Relaxed structures: Pm-3m YPt3(100) on Fm-3m ThP(100)

1 cell of YPt3(100) on 1 of ThP(100), with [001] along [011]; the film is strained by +1.3% and +1.3% in the plane and −1.2% along its normal. The learned potential PET-MAD placed the film on the substrate, for up to three pairs of terminations. DFT then relaxed up to 6 Å on each side of the interface, with the rest of the substrate held and the rest of the film rigid, and the same atoms of each slab alone.

The interface (4 P, 9 Pt, 4 Th and 3 Y atoms), relaxed in r2SCAN+rVV10:
20
Lattice="4.1397 0 0 0 4.1397 0 0 0 34.56" pbc="T T F"
P 0.01 4.136 6.666
Th 2.078 2.066 6.872
P 2.072 2.07 9.648
Th 0.003 0.001 9.659
Th 2.009 2.08 12.541
P 4.084 0.01 12.579
Th 4.112 0.022 15.5
P 1.98 2.09 15.462
Pt 0.702 2.117 17.618
Pt 2.645 0.054 17.805
Pt 0.535 0.049 19.784
Y 2.639 2.122 19.776
Pt 2.595 0.052 21.781
Pt 0.537 2.121 21.782
Pt 0.529 0.053 23.775
Y 2.597 2.121 23.796
Pt 2.599 0.053 25.831
Pt 0.527 2.123 25.833
Pt 0.527 0.052 27.68
Y 2.596 2.123 27.97

The strained slab of Pm-3m YPt3(100) alone (9 Pt and 3 Y atoms), relaxed in r2SCAN+rVV10:
12
Lattice="4.1397 0 0 0 4.1397 0 0 0 24" pbc="T T F"
Pt 2.523 0.066 6.969
Pt 0.453 2.136 6.969
Y 2.523 2.136 8.835
Pt 0.453 0.066 8.886
Pt 2.524 0.066 10.871
Pt 0.454 2.137 10.871
Pt 0.455 0.067 12.866
Y 2.523 2.136 12.886
Pt 2.525 0.067 14.922
Pt 0.453 2.138 14.924
Pt 0.453 0.066 16.771
Y 2.522 2.137 17.061

The interface (4 P, 9 Pt, 4 Th and 3 Y atoms), relaxed in r2SCAN+rVV10:
20
Lattice="4.1397 0 0 0 4.1397 0 0 0 35.84" pbc="T T F"
P 0.01 4.136 7.09
Th 2.078 2.066 7.296
Th 0.003 0.001 10.083
P 2.072 2.07 10.072
Th 2.072 2.07 12.952
P 0.002 0 13.086
P 2.072 2.07 15.825
Th 0.002 0 16.07
Y 2.073 2.07 18.691
Pt 0.003 4.139 18.873
Pt 0.003 2.069 20.748
Pt 2.073 4.139 20.748
Y 2.073 2.069 22.781
Pt 0.003 4.138 22.779
Pt 2.072 0 24.785
Pt 0.003 2.067 24.785
Pt 0.002 0 26.792
Y 2.074 2.07 26.813
Pt 2.071 0.001 28.729
Pt 0.003 2.068 28.729

The strained slab of Pm-3m YPt3(100) alone (9 Pt and 3 Y atoms), relaxed in r2SCAN+rVV10:
12
Lattice="4.1397 0 0 0 4.1397 0 0 0 24" pbc="T T F"
Y 2.074 2.064 7.018
Pt 0.004 4.133 7.25
Pt 0.004 2.063 9.091
Pt 2.074 4.133 9.091
Y 2.074 2.064 11.117
Pt 0.004 4.133 11.097
Pt 0.004 2.061 13.116
Pt 2.073 4.135 13.116
Y 2.076 2.065 15.144
Pt 0.004 4.134 15.123
Pt 0.005 2.062 17.06
Pt 2.072 4.136 17.06
